Relaxed point defects in LiZn6Al17Te32 (P-4)

Each is one defect in a periodic cell, named by the atoms that it adds and removes. Nearby atoms may have rearranged, and its site needn't be the most stable one. Unless it was free, the lattice is the bulk crystal's, which may come from another functional.

Te in place of one Li atom (Al17Te33Zn6, charge +3), loosely relaxed in r2SCAN:
56
Lattice="0 0 11.9102 12.1152 0 0 0 12.1152 0" pbc="T T T"
Zn 6.025 -0.001 0.01
Zn 12.095 6.05 0.001
Al 3.083 9.008 0.045
Al 9.024 3.059 0.065
Te 7.621 1.45 1.575
Te 4.489 4.623 1.568
Te 10.547 4.569 1.574
Te 1.569 7.503 1.567
Te 7.636 7.508 1.58
Te 4.452 10.633 1.57
Te 10.381 10.573 1.719
Te 1.811 1.573 1.855
Al 6.111 3.058 3.012
Al 6.004 9.072 3.023
Al 12.103 3.091 3.101
Al 0.071 9.035 3.084
Te 7.656 10.663 4.324
Te 10.549 1.437 4.403
Te 4.479 1.497 4.361
Te 1.607 4.677 4.425
Te 7.673 4.665 4.372
Te 4.465 7.462 4.396
Te 10.548 7.495 4.424
Te 1.601 10.702 4.391
Al 6.056 0.007 5.874
Zn 9.066 3.03 5.942
Zn 3.043 9.077 5.949
Zn 3.013 3.036 5.99
Al 6.057 6.041 5.951
Al 0.012 6.068 5.999
Zn 9.071 9.085 5.971
Al 12.109 12.106 5.96
Te 1.423 1.549 7.536
Te 7.441 1.582 7.47
Te 4.649 4.451 7.528
Te 10.643 4.497 7.538
Te 7.468 7.636 7.517
Te 4.657 10.548 7.471
Te 10.664 10.545 7.528
Te 1.488 7.614 7.557
Al 8.996 12.087 8.825
Al 3.083 0.012 8.852
Al 3.055 5.99 8.917
Al 9.082 6.113 8.905
Te 10.474 1.801 10.111
Te 1.589 10.246 10.118
Te 4.597 1.584 10.332
Te 7.501 4.49 10.338
Te 4.659 7.636 10.308
Te 10.685 7.668 10.316
Te 7.503 10.551 10.349
Te 1.457 4.464 10.361
Al 9.04 9.039 11.821
Al 3.056 3.048 11.877
Al 6.067 6.062 11.903
Te 0.02 12.109 11.867

Te in place of one Li atom (Al17Te33Zn6, charge -1), loosely relaxed in r2SCAN:
56
Lattice="0 0 11.9102 12.1152 0 0 0 12.1152 0" pbc="T T T"
Zn 5.995 12.105 0.008
Al 2.743 2.76 0.058
Te 0.365 1.401 0.318
Te 7.626 1.475 1.539
Te 4.478 4.561 1.468
Te 10.47 10.535 1.515
Te 10.488 4.609 1.576
Te 7.622 7.445 1.551
Te 1.562 7.477 1.559
Te 4.484 10.566 1.593
Te 2.41 1.451 2.367
Al 0.098 2.838 2.705
Al 12.034 9.05 2.909
Al 6.106 3.088 2.953
Al 6.05 9.027 3.009
Te 10.601 1.401 4.304
Te 1.498 4.588 4.342
Te 7.669 10.658 4.307
Te 7.681 4.648 4.374
Te 4.474 7.439 4.386
Te 10.539 7.484 4.398
Te 1.525 10.575 4.383
Te 4.663 1.564 4.566
Zn 9.139 2.966 5.892
Al 6.044 6.008 5.941
Al 0.016 6.055 5.915
Zn 9.089 9.084 5.93
Al 12.098 12.071 5.914
Zn 2.902 3.069 5.992
Zn 3.01 9.034 5.956
Al 6.127 12.019 5.957
Te 1.437 1.454 7.529
Te 7.504 1.519 7.479
Te 4.569 4.491 7.527
Te 10.661 4.504 7.467
Te 1.419 7.611 7.534
Te 7.48 7.603 7.482
Te 4.617 10.512 7.481
Te 10.644 10.542 7.522
Al 3.014 6.067 8.948
Al 9.092 6.07 8.877
Al 9.029 12.075 8.938
Al 2.998 11.971 8.983
Te 10.423 1.826 10.074
Te 7.451 4.516 10.305
Te 4.63 7.675 10.337
Te 10.646 7.651 10.275
Te 1.462 10.39 10.321
Te 4.503 1.55 10.363
Te 1.478 4.509 10.358
Te 7.488 10.504 10.377
Al 9.031 3.079 11.89
Al 6.015 6.057 11.896
Zn 12.06 6.052 11.888
Al 9.095 9.043 11.898
Al 2.971 9.078 11.903

Te in place of one Li atom (Al17Te33Zn6, charge +2, atomic moments summing to 0.6 μB), relaxed in r2SCAN:
56
Lattice="0 0 11.9102 12.1152 0 0 0 12.1152 0" pbc="T T T"
Zn 12.092 6.041 0.009
Zn 6.03 12.08 0.027
Al 8.995 3.04 0.079
Al 3.067 8.984 0.078
Te 7.599 1.443 1.603
Te 10.54 4.545 1.582
Te 4.511 4.641 1.577
Te 1.543 7.491 1.598
Te 7.637 7.501 1.578
Te 4.445 10.611 1.597
Te 10.453 10.621 1.63
Te 1.842 1.575 1.854
Al 6.089 3.052 3.035
Al 6.023 9.059 3.03
Al 12.091 9.083 3.013
Al 12.099 3.057 3.096
Te 7.659 10.664 4.325
Te 10.544 1.424 4.42
Te 4.457 1.485 4.376
Te 1.592 4.649 4.429
Te 7.666 4.655 4.385
Te 4.472 7.461 4.407
Te 10.528 7.499 4.409
Te 1.564 10.679 4.391
Zn 3.025 9.076 5.946
Al 6.056 12.11 5.862
Zn 2.99 3.02 6.01
Zn 9.069 3.025 5.962
Al 6.054 6.033 5.964
Al 12.107 6.085 5.964
Zn 9.068 9.082 5.97
Al 12.099 12.082 5.974
Te 4.676 10.528 7.445
Te 7.425 1.563 7.469
Te 4.633 4.446 7.538
Te 10.654 4.525 7.51
Te 1.471 7.601 7.546
Te 7.466 7.627 7.527
Te 1.423 1.512 7.56
Te 10.645 10.54 7.554
Al 3.026 5.98 8.922
Al 9.093 6.108 8.911
Al 3.104 12.071 8.859
Al 8.962 12.072 8.863
Te 10.358 1.86 10.069
Te 1.63 10.235 10.144
Te 4.63 7.625 10.316
Te 10.682 7.656 10.335
Te 4.594 1.555 10.355
Te 1.452 4.438 10.375
Te 7.493 4.502 10.351
Te 7.497 10.508 10.379
Te 0.388 0.394 11.507
Al 3.076 3.053 11.908
Al 6.07 6.08 11.906
Al 9.105 9.073 11.896

Te in place of one Zn atom (Al17LiTe33Zn5, charge +2), relaxed in r2SCAN:
56
Lattice="0 0 11.9102 12.1152 0 0 0 12.1152 0" pbc="T T T"
Al 2.993 2.99 0.011
Al 6.056 6.076 0.015
Al 3.016 9.12 0.047
Te 7.692 1.458 1.524
Te 10.462 4.615 1.523
Te 1.622 1.504 1.631
Te 4.493 4.586 1.559
Te 1.551 7.524 1.57
Te 7.644 7.497 1.562
Te 4.516 10.637 1.595
Te 10.474 10.607 1.588
Al 6.14 3.014 2.937
Al 12.055 3.019 2.872
Al 6.066 9.068 3.025
Al 12.056 9.096 2.968
Te 4.595 1.169 4.156
Te 1.387 4.832 4.206
Te 7.703 10.683 4.316
Te 10.551 1.48 4.388
Te 7.626 4.612 4.397
Te 4.477 7.486 4.413
Te 10.515 7.504 4.399
Te 1.563 10.678 4.364
Te 3.028 3.008 5.922
Al 6.102 6.104 5.945
Zn 9.093 9.112 5.944
Al 6.132 12.015 5.937
Al 12.042 12.051 5.889
Zn 9.078 3.018 5.977
Al 12.023 6.117 6.012
Zn 2.986 9.087 5.959
Te 7.451 1.546 7.486
Te 10.653 4.488 7.547
Te 1.451 7.601 7.545
Te 7.504 7.665 7.522
Te 4.611 10.54 7.488
Te 10.661 10.561 7.546
Te 1.321 1.459 7.671
Te 4.812 4.59 7.772
Al 9.047 0.019 8.938
Al 9.114 6.13 8.915
Al 2.999 6.085 9.023
Al 3.111 12.015 9.049
Te 10.609 1.625 10.254
Te 7.496 4.528 10.326
Te 10.689 7.693 10.311
Te 1.5 10.455 10.335
Te 7.51 10.509 10.338
Te 4.627 1.608 10.358
Te 1.457 4.466 10.367
Te 4.638 7.688 10.379
Al 9.103 3.017 11.842
Li 12.111 0.01 11.905
Zn 12.073 6.068 11.899
Al 9.117 9.105 11.894
Zn 6.088 12.098 11.905

Te in place of one Al atom (Al16LiTe33Zn6, charge +1), relaxed in r2SCAN:
56
Lattice="0 0 11.9102 12.1152 0 0 0 12.1152 0" pbc="T T T"
Al 9.08 2.983 0.01
Al 3.004 9.06 0.008
Al 6.08 6.075 0.103
Te 7.582 1.481 1.564
Te 10.534 4.568 1.551
Te 1.56 7.479 1.557
Te 7.68 7.561 1.577
Te 4.463 10.616 1.566
Te 10.493 10.632 1.598
Te 1.606 1.421 1.702
Te 4.614 4.854 1.939
Al 12.069 9.075 2.944
Al 12.113 3.07 3.038
Al 6.069 9.123 3.016
Al 6.157 3.059 3.107
Te 1.549 10.707 4.311
Te 7.678 10.719 4.347
Te 4.514 1.46 4.398
Te 10.551 1.453 4.406
Te 1.574 4.638 4.437
Te 4.523 7.505 4.398
Te 10.544 7.503 4.404
Te 7.732 4.667 4.455
Zn 3.021 9.108 5.889
Al 6.068 12.09 5.922
Al 12.095 12.084 5.942
Zn 2.997 2.977 5.979
Zn 9.11 3.021 6.016
Al 6.07 6.047 5.977
Al 12.098 6.089 5.966
Zn 9.076 9.099 5.954
Te 4.662 10.471 7.449
Te 1.45 1.468 7.532
Te 7.474 1.536 7.518
Te 4.591 4.48 7.515
Te 7.471 7.643 7.531
Te 1.434 7.677 7.489
Te 10.65 10.557 7.528
Te 10.66 4.542 7.574
Al 2.966 6.041 8.863
Al 3.026 11.938 8.863
Al 9.08 0.019 8.954
Al 9.06 6.123 8.955
Te 4.739 1.4 10.095
Te 1.147 4.509 10.069
Te 10.592 1.663 10.289
Te 10.66 7.706 10.306
Te 1.512 10.44 10.328
Te 7.525 10.505 10.339
Te 7.476 4.503 10.402
Te 4.587 7.555 10.378
Te 3.031 3.08 11.832
Li 12.092 12.11 11.846
Zn 12.054 6.09 11.878
Al 9.135 9.14 11.9
Zn 6.058 12.05 11.904

Li in place of one Te atom (Al17Li2Te31Zn6, charge +1), relaxed in r2SCAN:
56
Lattice="0 0 11.9102 12.1152 0 0 0 12.1152 0" pbc="T T T"
Al 9.118 3.032 0.006
Al 2.53 3.052 0.48
Te 1.535 7.518 1.547
Te 7.586 7.503 1.526
Te 4.53 10.572 1.502
Te 7.634 1.5 1.573
Te 10.608 4.576 1.556
Te 4.447 4.653 1.616
Te 10.368 10.574 1.637
Al 0.499 3.124 2.579
Li 2.779 0.219 2.721
Al 12.01 9.038 2.939
Al 6.108 3.105 2.969
Al 6.047 9.065 3.069
Te 10.885 1.579 4.111
Te 7.665 4.692 4.348
Te 7.635 10.714 4.349
Te 4.498 1.57 4.409
Te 1.686 4.738 4.365
Te 10.522 7.475 4.421
Te 1.497 10.577 4.424
Te 4.474 7.516 4.463
Zn 9.258 3.033 5.747
Al 6.059 0.004 5.924
Al 12.103 0.078 5.888
Al 0.016 6.056 5.937
Zn 2.958 3.108 6.013
Al 6.051 6.027 5.982
Zn 9.079 9.115 5.956
Zn 3.066 9.09 6.075
Te 7.57 1.632 7.334
Te 1.415 1.574 7.527
Te 10.677 4.496 7.488
Te 7.472 7.639 7.509
Te 10.655 10.643 7.466
Te 4.63 4.452 7.581
Te 1.439 7.594 7.566
Te 4.601 10.678 7.564
Al 9.07 0.108 8.883
Al 9.085 6.091 8.877
Al 2.965 0.052 9.038
Al 2.993 5.976 8.971
Te 10.615 1.707 10.267
Te 7.509 4.483 10.348
Te 4.602 7.63 10.325
Te 10.597 7.748 10.258
Te 1.485 10.444 10.314
Te 7.475 10.647 10.306
Te 1.381 4.489 10.44
Te 4.242 1.695 10.692
Li 11.766 11.839 11.659
Zn 12 6.159 11.847
Zn 6.024 0.119 11.88
Al 6.01 6.028 11.89
Al 2.974 9.059 11.894
Al 9.014 9.133 11.857

Li in place of one Te atom (Al17Li2Te31Zn6, charge +3), relaxed in r2SCAN:
56
Lattice="0 0 11.9102 12.1152 0 0 0 12.1152 0" pbc="T T T"
Te 10.527 4.618 1.463
Te 4.477 4.661 1.528
Te 4.553 10.566 1.454
Te 7.647 1.472 1.585
Te 1.596 7.528 1.578
Te 7.633 7.518 1.563
Te 10.396 10.593 1.636
Li 2.927 0.073 2.836
Al 12 9.035 2.928
Al 6.127 3.078 2.965
Al 6.045 9.07 3.048
Al 11.648 3.424 3.431
Te 7.659 4.693 4.344
Te 7.622 10.717 4.338
Te 10.455 1.394 4.399
Te 4.487 1.602 4.414
Te 1.548 4.696 4.393
Te 4.456 7.47 4.381
Te 10.491 7.489 4.415
Te 1.428 10.607 4.427
Al 6.067 6.078 5.939
Al 6.033 12.095 5.91
Al 12.057 0.009 6.013
Zn 2.918 3.075 6.032
Zn 9 3.067 5.986
Al 12.064 6.137 6.005
Zn 3.024 9.06 5.957
Zn 9.046 9.122 5.955
Te 7.416 1.575 7.477
Te 4.594 4.516 7.492
Te 10.652 4.501 7.521
Te 7.464 7.649 7.516
Te 4.603 10.552 7.464
Te 10.609 10.579 7.544
Te 1.386 1.569 7.552
Te 1.399 7.694 7.55
Al 3.014 6.096 8.841
Al 9.045 0.082 8.92
Al 9.092 6.117 8.888
Al 2.993 12.067 8.87
Te 10.584 1.732 10.247
Te 4.682 1.487 10.263
Te 1.463 4.475 10.274
Te 7.482 4.528 10.334
Te 4.623 7.68 10.281
Te 10.677 7.673 10.304
Te 1.52 10.511 10.314
Te 7.528 10.52 10.301
Al 3.52 3.425 11.372
Li 11.712 11.827 11.591
Al 9.04 3 11.879
Zn 0.05 6.138 11.884
Al 6.083 6.152 11.866
Al 2.978 9.065 11.858
Al 9.098 9.096 11.877
Zn 6.175 12.095 11.899

Li in place of one Te atom (Al17Li2Te31Zn6, charge -1), relaxed in r2SCAN:
56
Lattice="0 0 11.9102 12.1152 0 0 0 12.1152 0" pbc="T T T"
Al 3.031 3.037 0.059
Al 6.844 7.327 0.354
Te 1.525 1.489 1.518
Te 4.485 4.642 1.483
Te 10.583 4.617 1.462
Te 1.568 7.549 1.516
Te 10.259 10.383 1.477
Te 7.584 1.485 1.563
Te 4.52 10.561 1.585
Li 8.869 6.383 2.736
Al 6.012 8.605 2.703
Al 5.91 3.038 2.886
Al 12.026 9.102 2.855
Al 0.054 3.045 2.961
Te 7.483 10.462 4.199
Te 4.417 1.438 4.344
Te 10.536 1.462 4.295
Te 1.503 10.686 4.29
Te 1.574 4.648 4.397
Te 7.502 4.61 4.364
Te 4.367 7.43 4.43
Te 10.611 7.577 4.518
Al 5.991 12.004 5.787
Al 12.082 0.017 5.884
Zn 9.06 3.003 5.874
Zn 2.931 9.098 5.921
Zn 3.028 3.025 5.979
Al 0.015 5.996 6.031
Al 5.975 6.077 5.976
Zn 8.968 9.175 5.955
Te 7.401 1.537 7.334
Te 4.543 10.56 7.444
Te 1.408 1.543 7.497
Te 10.588 4.445 7.502
Te 7.475 7.605 7.511
Te 10.59 10.651 7.474
Te 4.659 4.462 7.581
Te 1.494 7.571 7.578
Al 9.014 0.147 8.878
Al 2.996 12.096 8.946
Al 3.167 6.075 9.041
Al 9.083 6.069 8.957
Te 10.755 7.718 10.12
Te 7.497 10.634 10.22
Te 4.575 1.598 10.33
Te 10.481 1.781 10.273
Te 1.522 4.498 10.328
Te 1.424 10.549 10.316
Te 4.712 7.796 10.451
Te 7.42 4.945 10.726
Al 8.905 8.853 11.671
Zn 0.021 6.156 11.77
Li 11.875 0.003 11.897
Al 8.937 3.102 11.891
Al 2.979 9.188 11.87
Zn 6.019 12.091 11.878

Li in place of one Te atom (Al17Li2Te31Zn6, charge -3), relaxed in r2SCAN:
56
Lattice="0 0 11.9102 12.1152 0 0 0 12.1152 0" pbc="T T T"
Al 2.979 3.038 0.057
Al 8.563 8.809 0.308
Al 6.435 6.831 0.364
Te 4.496 4.666 1.424
Te 7.577 1.5 1.525
Te 10.503 4.623 1.48
Te 1.583 7.562 1.506
Te 4.818 10.269 1.504
Te 10.411 10.552 1.491
Te 1.5 1.503 1.567
Li 8.669 6.553 2.625
Al 6.698 8.473 2.572
Al 12.072 9.184 2.842
Al 5.944 3.073 2.871
Al 12.105 3.073 2.971
Te 4.453 1.452 4.323
Te 1.55 4.695 4.341
Te 1.554 10.686 4.344
Te 7.599 10.737 4.341
Te 10.522 1.491 4.36
Te 7.516 4.627 4.371
Te 4.555 7.608 4.372
Te 10.571 7.63 4.415
Al 6.067 0.013 5.886
Zn 2.986 3.025 5.894
Zn 9.028 3.026 5.944
Al 5.941 6.125 5.933
Al 12.064 6.066 5.932
Zn 3.007 9.039 5.931
Al 12.083 12.112 5.902
Zn 8.988 9.253 5.955
Te 1.426 1.539 7.482
Te 7.414 1.633 7.511
Te 4.55 4.486 7.49
Te 10.615 4.516 7.484
Te 1.344 7.626 7.528
Te 7.511 7.601 7.476
Te 4.58 10.604 7.459
Te 10.639 10.637 7.545
Al 9.009 0.09 8.948
Al 2.957 6.045 8.907
Al 3.014 12.085 8.944
Al 9.095 6.104 8.978
Te 4.571 7.62 10.221
Te 10.543 1.731 10.265
Te 1.416 4.469 10.34
Te 7.525 10.568 10.306
Te 4.538 1.603 10.356
Te 10.541 7.756 10.381
Te 1.501 10.532 10.365
Te 7.435 4.703 10.477
Al 8.965 3.072 11.83
Zn 12.083 6.181 11.803
Al 3.096 9.081 11.818
Zn 6.015 12.056 11.846
Li 11.976 0.014 11.866

Li in place of one Te atom (Al17Li2Te31Zn6, charge +2, atomic moments summing to 0.4 μB), relaxed in r2SCAN:
56
Lattice="0 0 11.9102 12.1152 0 0 0 12.1152 0" pbc="T T T"
Te 10.519 4.621 1.461
Te 7.6 7.499 1.533
Te 4.552 10.563 1.471
Te 7.622 1.461 1.591
Te 4.432 4.618 1.592
Te 1.577 7.523 1.579
Te 10.403 10.589 1.619
Li 2.923 0.106 2.806
Al 11.995 9.034 2.927
Al 6.106 3.097 2.958
Al 6.052 9.051 3.042
Al 11.647 3.44 3.428
Te 10.479 1.383 4.375
Te 4.498 1.59 4.434
Te 1.544 4.695 4.409
Te 7.657 4.67 4.371
Te 4.459 7.46 4.382
Te 10.479 7.484 4.407
Te 1.435 10.616 4.408
Te 7.616 10.702 4.352
Zn 3.027 9.056 5.941
Al 6.033 12.087 5.93
Al 12.062 -0.001 6.012
Zn 9.026 3.037 5.973
Zn 2.913 3.053 6.04
Al 6.053 6.054 5.953
Al 12.056 6.144 6.011
Zn 9.033 9.1 5.964
Te 7.44 1.573 7.469
Te 4.547 4.526 7.516
Te 10.647 4.497 7.522
Te 7.456 7.623 7.531
Te 1.386 7.719 7.532
Te 4.583 10.54 7.463
Te 10.604 10.569 7.54
Te 1.389 1.539 7.565
Al 9.04 0.067 8.931
Al 2.938 6.095 8.895
Al 9.082 6.094 8.915
Al 3.016 12.068 8.923
Te 4.688 1.469 10.247
Te 10.577 1.715 10.261
Te 1.456 4.455 10.298
Te 4.595 7.681 10.306
Te 10.666 7.669 10.308
Te 1.5 10.502 10.333
Te 7.525 10.514 10.315
Te 7.471 4.503 10.36
Al 3.955 3.865 10.958
Li 11.796 11.906 11.67
Zn 0.067 6.112 11.849
Zn 6.13 -0.001 11.872
Al 9.032 2.983 11.896
Al 5.976 6.064 11.902
Al 2.971 9.069 11.875
Al 9.084 9.083 11.88

Li in place of one Te atom (Al17Li2Te31Zn6, charge -2, atomic moments summing to 0.4 μB), relaxed in r2SCAN:
56
Lattice="0 0 11.9102 12.1152 0 0 0 12.1152 0" pbc="T T T"
Al 3.018 3.048 0.062
Al 6.731 7.188 0.393
Te 4.517 4.668 1.431
Te 1.494 1.517 1.534
Te 7.591 1.496 1.548
Te 10.51 4.653 1.496
Te 1.572 7.549 1.512
Te 10.297 10.433 1.464
Te 4.699 10.372 1.562
Li 8.661 6.577 2.692
Al 6.315 8.479 2.79
Al 12.037 9.13 2.837
Al 5.916 3.057 2.869
Al 0.002 3.076 2.96
Te 4.426 1.445 4.331
Te 10.519 1.468 4.315
Te 7.526 10.591 4.303
Te 1.521 10.691 4.289
Te 7.503 4.615 4.37
Te 1.561 4.675 4.355
Te 4.419 7.465 4.428
Te 10.577 7.605 4.461
Al 6.02 12.083 5.847
Al 12.085 0.011 5.88
Zn 2.992 3.026 5.929
Zn 9.04 3.011 5.899
Zn 2.962 9.095 5.918
Al 12.092 6.034 5.959
Al 5.956 6.067 5.981
Zn 8.983 9.207 5.973
Te 7.409 1.598 7.431
Te 1.419 1.531 7.489
Te 10.612 4.471 7.475
Te 1.414 7.602 7.521
Te 7.498 7.586 7.497
Te 4.555 10.587 7.452
Te 10.619 10.653 7.505
Te 4.58 4.458 7.552
Al 9.022 0.131 8.911
Al 3.044 6.073 8.97
Al 9.109 6.071 8.955
Al 3.005 12.089 8.961
Te 10.727 7.729 10.177
Te 7.521 10.594 10.24
Te 10.516 1.766 10.275
Te 1.463 4.475 10.335
Te 4.631 7.692 10.309
Te 4.572 1.58 10.365
Te 1.468 10.542 10.365
Te 7.443 4.872 10.63
Zn 12.108 6.148 11.799
Al 8.837 8.793 11.802
Al 3.057 9.113 11.84
Li 11.917 0.006 11.888
Al 8.951 3.104 11.864
Zn 6.042 12.05 11.884

Zn in place of one Te atom (Al17LiTe31Zn7, charge +2), loosely relaxed in r2SCAN:
56
Lattice="0 0 11.9102 12.1152 0 0 0 12.1152 0" pbc="T T T"
Al 3.146 2.782 0.124
Te 10.484 4.6 1.486
Te 4.474 10.681 1.451
Te 7.611 1.465 1.566
Te 4.499 4.624 1.551
Te 1.584 7.537 1.566
Te 7.565 7.553 1.554
Te 10.425 10.593 1.621
Zn 3.126 1.006 1.93
Al 6.143 3.124 2.973
Al 5.986 9.123 3.038
Al 12.066 9.095 2.951
Al 11.672 3.381 3.399
Te 4.459 1.566 4.336
Te 1.552 10.733 4.316
Te 7.625 10.706 4.319
Te 10.466 1.382 4.409
Te 1.545 4.687 4.37
Te 7.675 4.696 4.396
Te 4.439 7.504 4.396
Te 10.548 7.516 4.412
Zn 9.049 9.097 5.948
Al 6.016 12.061 5.882
Zn 2.903 3.059 6.005
Zn 9.023 3.051 6.008
Al 6.031 6.075 5.955
Al 12.074 6.117 6.015
Zn 2.966 9.095 5.957
Al -0.001 12.093 5.972
Te 1.41 1.541 7.544
Te 7.415 1.535 7.453
Te 4.585 4.474 7.49
Te 10.668 4.489 7.543
Te 7.472 7.63 7.519
Te 4.593 10.551 7.467
Te 10.639 10.554 7.51
Te 1.436 7.598 7.599
Al 3.072 0.002 8.93
Al 9.052 0.034 8.901
Al 9.101 6.105 8.91
Al 2.98 5.932 8.988
Te 4.701 1.642 10.221
Te 10.571 1.692 10.244
Te 7.48 4.518 10.331
Te 4.583 7.635 10.307
Te 10.69 7.653 10.328
Te 1.515 10.547 10.3
Te 7.533 10.501 10.303
Te 1.503 4.306 10.502
Li 11.866 11.958 11.73
Zn 6.112 0.035 11.78
Al 9.025 2.975 11.87
Zn 0.057 6.059 11.887
Al 6.035 6.089 11.886
Al 2.948 9.088 11.856
Al 9.107 9.087 11.886

Zn in place of one Te atom (Al17LiTe31Zn7, charge -4), loosely relaxed in r2SCAN:
56
Lattice="0 0 11.9102 12.1152 0 0 0 12.1152 0" pbc="T T T"
Al 3.015 3.029 0.073
Al 6.657 6.774 0.528
Al 8.611 8.611 0.534
Te 4.554 4.656 1.428
Te 7.591 1.494 1.521
Te 10.537 4.559 1.537
Te 1.584 7.553 1.517
Te 10.427 10.494 1.535
Te 1.557 1.462 1.576
Te 4.489 10.558 1.571
Zn 8.306 6.821 2.403
Al 6.477 8.711 2.41
Al 6.008 3.086 2.888
Al 12.078 9.132 2.899
Al 0.029 3.023 2.959
Te 1.577 4.669 4.347
Te 7.58 10.711 4.305
Te 4.5 1.482 4.36
Te 10.545 1.462 4.373
Te 7.598 4.642 4.381
Te 4.581 7.62 4.355
Te 10.577 7.56 4.439
Te 1.546 10.652 4.407
Zn 3.01 3.038 5.923
Al 5.984 6.133 5.92
Zn 8.978 9.202 5.919
Al 6.079 12.097 5.891
Al 12.067 12.085 5.942
Zn 9.035 2.995 5.959
Al 12.101 6.04 5.954
Zn 3.034 9.002 5.962
Te 1.438 1.531 7.484
Te 7.434 1.574 7.516
Te 4.563 4.534 7.504
Te 10.65 4.476 7.491
Te 7.533 7.582 7.501
Te 4.599 10.588 7.482
Te 10.586 10.604 7.544
Te 1.37 7.604 7.558
Al 8.958 0.019 9.025
Al 3 6.086 8.99
Al 9.135 6.062 8.991
Al 3.02 12.085 8.951
Te 4.552 1.616 10.33
Te 10.553 1.659 10.288
Te 4.602 7.639 10.328
Te 1.462 10.518 10.3
Te 1.446 4.461 10.369
Te 7.467 4.626 10.411
Te 10.577 7.712 10.383
Te 7.537 10.499 10.439
Al 9.005 3.065 11.83
Zn 12.062 6.133 11.847
Al 3.053 9.128 11.83
Zn 5.976 12.038 11.867
Li 11.994 12.083 11.899

Zn in place of one Te atom (Al17LiTe31Zn7, charge +1, atomic moments summing to 0.4 μB), relaxed in r2SCAN:
56
Lattice="0 0 11.9102 12.1152 0 0 0 12.1152 0" pbc="T T T"
Al 3.143 2.924 0.025
Al 9.102 2.975 0.001
Zn 0.009 6.003 0.022
Te 4.517 4.671 1.534
Te 7.616 7.524 1.548
Te 4.438 10.667 1.548
Te 7.615 1.471 1.565
Te 10.649 4.424 1.585
Te 1.569 7.522 1.565
Te 10.439 10.6 1.611
Zn 2.252 1.788 2.192
Al 6.114 3.105 2.961
Al 5.999 9.1 2.996
Al 12.065 9.086 2.958
Al 0.089 2.91 3.125
Te 4.376 1.574 4.268
Te 1.534 10.714 4.339
Te 7.614 10.706 4.306
Te 10.522 1.402 4.437
Te 1.573 4.686 4.416
Te 7.671 4.668 4.375
Te 4.464 7.492 4.396
Te 10.528 7.506 4.4
Al 5.973 12.079 5.83
Al 6.05 6.057 5.947
Zn 2.97 9.086 5.935
Zn 9.052 9.111 5.937
Zn 9.059 3.027 5.968
Zn 2.95 3.08 6.011
Al 12.069 6.084 5.979
Al 12.085 12.076 5.985
Te 7.393 1.537 7.416
Te 4.594 10.558 7.444
Te 1.433 1.524 7.536
Te 4.624 4.48 7.527
Te 10.658 4.489 7.531
Te 7.484 7.624 7.512
Te 10.62 10.536 7.546
Te 1.427 7.609 7.559
Al 9.007 0.024 8.892
Al 3.002 5.986 8.944
Al 9.111 6.101 8.911
Al 3.058 12.097 8.932
Te 10.559 1.658 10.223
Te 4.686 1.593 10.277
Te 10.698 7.631 10.349
Te 4.605 7.655 10.307
Te 1.536 10.511 10.321
Te 7.508 10.503 10.334
Te 1.5 4.379 10.417
Te 7.53 4.499 10.359
Li 11.907 11.974 11.737
Al 6.076 6.102 11.862
Al 2.997 9.089 11.909
Al 9.119 9.091 11.882
Zn 6.062 12.094 11.883

Zn in place of one Te atom (Al17LiTe31Zn7, charge -3, atomic moments summing to 0.4 μB), loosely relaxed in r2SCAN:
56
Lattice="0 0 11.9102 12.1152 0 0 0 12.1152 0" pbc="T T T"
Li 11.951 12.106 0.001
Al 3.05 3.038 0.071
Al 8.794 8.577 0.275
Al 6.672 6.961 0.498
Te 4.568 4.681 1.435
Te 7.596 1.485 1.543
Te 10.537 4.585 1.547
Te 1.582 7.548 1.526
Te 10.362 10.445 1.519
Te 1.561 1.483 1.559
Te 4.511 10.514 1.6
Zn 8.425 6.984 2.403
Al 6.272 8.595 2.602
Al 6.004 3.094 2.889
Al 12.058 9.113 2.893
Al 0.034 3.026 2.963
Te 4.487 1.489 4.346
Te 7.53 10.606 4.271
Te 10.539 1.453 4.354
Te 1.579 4.655 4.364
Te 7.603 4.666 4.355
Te 4.483 7.512 4.405
Te 1.529 10.665 4.369
Te 10.577 7.556 4.461
Zn 3.018 3.03 5.945
Zn 9.035 3.009 5.925
Zn 8.979 9.19 5.936
Al 6.047 12.074 5.853
Al 12.07 12.1 5.933
Al 12.107 6.021 5.967
Al 5.999 6.087 5.952
Zn 2.996 9.05 5.956
Te 1.438 1.527 7.497
Te 7.433 1.553 7.463
Te 4.589 4.497 7.538
Te 10.637 4.464 7.496
Te 1.395 7.592 7.549
Te 7.516 7.586 7.513
Te 4.585 10.583 7.471
Te 10.583 10.619 7.529
Al 8.966 0.039 9.006
Al 3.027 6.076 8.992
Al 9.124 6.058 8.976
Al 3.02 12.086 8.969
Te 10.524 1.7 10.289
Te 4.599 7.675 10.323
Te 10.661 7.696 10.309
Te 1.447 10.537 10.325
Te 4.589 1.585 10.358
Te 1.47 4.454 10.363
Te 7.544 10.485 10.4
Te 7.458 4.748 10.532
Al 3.032 9.13 11.836
Al 8.989 3.08 11.868
Zn 12.094 6.106 11.851
Zn 6.01 12.005 11.9
